Relaxed point defects in CaRhAs (Pnma)

Each is one defect in a periodic cell, named by the atoms that it adds and removes. Nearby atoms may have rearranged, and its site needn't be the most stable one. Unless it was free, the lattice is the bulk crystal's, which may come from another functional.

One Ca vacancy (As16Ca15Rh16), relaxed in r2SCAN:
47
Lattice="-6.9958 0 7.5574 6.9958 -8.5025 0 13.9917 -17.005 15.1148" pbc="T T T"
As 5.493 -7.44 0.787
Ca 3.399 -5.301 1.35
Ca 6.92 -9.49 2.428
As 2.012 -3.195 2.922
Rh 4.405 -7.44 3.277
Rh 2.492 -5.317 4.211
As 4.94 -9.533 4.586
Ca 0.041 -3.199 5.17
Ca 3.61 -7.44 6.125
As 1.465 -5.317 6.711
Rh 5.975 -9.557 7.037
Rh -0.989 -5.311 7.086
Rh 7.986 -11.682 7.995
Rh 0.961 -7.44 7.984
As 5.527 -11.687 8.347
As 12.497 -15.942 8.375
Ca 10.405 -13.824 8.957
Ca 3.409 -9.557 8.957
Ca 13.907 -18.07 9.883
Ca 6.92 -13.892 9.986
As 9.008 -11.684 10.48
As 2.029 -7.44 10.629
Rh 11.489 -15.942 10.844
Rh 4.48 -11.721 10.854
Rh 9.544 -13.786 11.784
Rh 2.548 -9.596 11.784
As 4.94 -13.849 12.143
As 11.977 -18.073 12.152
Ca 7.037 -11.68 12.727
Ca 10.479 -15.942 13.64
Ca 3.54 -11.703 13.674
As 8.384 -13.86 14.179
As 1.388 -9.522 14.179
Rh 13.003 -18.07 14.643
Rh 5.975 -13.825 14.594
Rh 7.927 -15.942 15.481
Rh 14.982 -20.202 15.552
As 12.523 -20.197 15.905
Ca 10.395 -18.081 16.464
Ca 13.907 -22.317 17.44
As 8.983 -15.942 17.993
Rh 11.476 -20.163 18.412
Rh 9.488 -18.065 19.325
As 11.977 -22.314 19.709
Ca 7.067 -15.942 20.282
Ca 10.536 -20.181 21.231
As 8.461 -18.065 21.826
